Relaxed crystal structures

MnInSb2 (I-42d), relaxed in r2SCAN:
{"group": "I-42d", "cell": {"a": 6.328, "c": 12.919}, "sites": [["Mn", "4a", 0, 0, 0], ["In", "4b", 0, 0, 0.5], ["Sb", "8d", 0.2276, 0.25, 0.125]]}

MnInBi2 (I-42d), relaxed in r2SCAN:
{"group": "I-42d", "cell": {"a": 6.498, "c": 13.385}, "sites": [["Mn", "4a", 0, 0, 0], ["In", "4b", 0, 0, 0.5], ["Bi", "8d", 0.2267, 0.25, 0.125]]}

Ag2MnIn (Fm-3m), relaxed in r2SCAN:
{"group": "Fm-3m", "cell": {"a": 6.601}, "sites": [["Mn", "4a", 0, 0, 0], ["In", "4b", 0.5, 0.5, 0.5], ["Ag", "8c", 0.25, 0.25, 0.25]]}

Li2MnIn (F-43m), relaxed in r2SCAN:
{"group": "F-43m", "cell": {"a": 6.54}, "sites": [["Mn", "4a", 0, 0, 0], ["Li", "4b", 0.5, 0.5, 0.5], ["In", "4c", 0.25, 0.25, 0.25], ["Li", "4d", 0.75, 0.75, 0.75]]}

Na2MnIn (F-43m), relaxed in r2SCANh:
{"group": "F-43m", "cell": {"a": 7.207}, "sites": [["Mn", "4a", 0, 0, 0], ["Na", "4b", 0.5, 0.5, 0.5], ["In", "4c", 0.25, 0.25, 0.25], ["Na", "4d", 0.75, 0.75, 0.75]]}

Li2MnTl (Fm-3m), relaxed in r2SCAN:
{"group": "Fm-3m", "cell": {"a": 6.473}, "sites": [["Mn", "4a", 0, 0, 0], ["Tl", "4b", 0.5, 0.5, 0.5], ["Li", "8c", 0.25, 0.25, 0.25]]}

Li2MnIn (Fm-3m), relaxed in r2SCAN:
{"group": "Fm-3m", "cell": {"a": 6.434}, "sites": [["Mn", "4a", 0, 0, 0], ["In", "4b", 0.5, 0.5, 0.5], ["Li", "8c", 0.25, 0.25, 0.25]]}
